Relaxed structures from a DFT study of these cases:
- As in place of one Nb atom 0.7 Å below the Si-terminated NbSi2(10-12) surface
- As in place of one Nb atom 1.2 Å below the Si-terminated NbSi2(10-12) surface
- As in place of one Nb atom 3.3 Å below the Si-terminated NbSi2(10-12) surface
- As in place of one Nb atom 4.1 Å below the Si-terminated NbSi2(10-12) surface

They can include metastable forms, forms that only their symmetry keeps from distorting, and reference structures, such as a clean host or a free molecule. Many lattices were held, and may come from another functional. Learned potentials proposed many of the starting structures, and made any amorphous part.

A slab (1 As, 23 Nb and 52 Si atoms), relaxed in rev-vdW-DF2 with the first 24 atoms held:
76
Lattice="9.6135 0 0 0 10.6258 0 0 0 23.9" pbc="T T F"
Si 1.15 6.619 5.537
Si 5.957 6.619 5.537
Si 3.553 10.208 5.5
Si 8.36 10.208 5.5
Si 2.403 2.51 5.987
Si 7.21 2.51 5.987
Si 3.657 5.579 6.362
Si 8.464 5.579 6.362
Nb 1.202 9.098 6.381
Nb 6.008 9.098 6.381
Nb 0 1.47 6.812
Nb 4.807 1.47 6.812
Nb 1.202 4.468 7.243
Nb 6.008 4.468 7.243
Si 3.657 7.987 7.262
Si 8.464 7.987 7.262
Si 2.403 0.43 7.637
Si 7.21 0.43 7.637
Si 3.553 3.358 8.124
Si 8.36 3.358 8.124
Si 1.15 6.947 8.087
Si 5.957 6.947 8.087
Si 0 9.874 8.573
Si 4.807 9.874 8.573
Si 6.056 2.308 8.931
Nb 3.583 5.82 8.985
Nb 8.403 5.841 8.966
Si 1.202 2.265 9.067
Nb 2.391 8.837 9.413
Nb 7.196 8.821 9.408
Nb 3.634 1.182 9.814
Nb 8.393 1.189 9.822
Si 6.04 4.708 9.823
Si 1.251 4.667 9.858
Si 0.012 7.818 10.21
Si 4.784 7.809 10.215
Si 8.332 3.702 10.63
Si 5.953 0.101 10.731
Si 1.193 0.257 10.655
Si 3.482 3.666 10.684
Si 2.366 6.645 11.148
Si 7.182 6.635 11.124
Si 8.472 9.672 11.536
Nb 6.019 2.596 11.565
Si 3.664 9.72 11.566
Nb 4.791 5.606 11.963
Nb 9.597 5.621 11.966
Si 8.396 1.404 12.419
Si 3.629 1.511 12.422
Nb 1.208 8.627 12.424
Nb 6.007 8.57 12.403
Si 2.427 4.531 12.805
Si 7.155 4.589 12.773
Si 1.21 0.533 13.15
As 0.143 3.33 13.298
Si 3.549 7.492 13.263
Si 8.362 7.48 13.259
Si 5.995 0.392 13.353
Si 4.785 3.366 13.782
Nb 8.441 9.93 14.119
Si 1.208 6.423 14.187
Nb 3.558 9.961 14.183
Si 6.044 6.504 14.252
Nb 7.192 2.425 14.49
Nb 2.399 2.366 14.56
Nb 8.465 5.247 14.894
Nb 3.652 5.368 14.96
Si 6.053 8.984 15.034
Si 1.238 8.781 15.09
Si 4.877 1.392 15.301
Si 0.828 0.532 15.524
Si 9.53 2.827 15.708
Si 5.986 4.458 15.671
Si 8.761 7.674 15.673
Si 3.901 7.806 15.669
Si 1.399 4.661 15.93
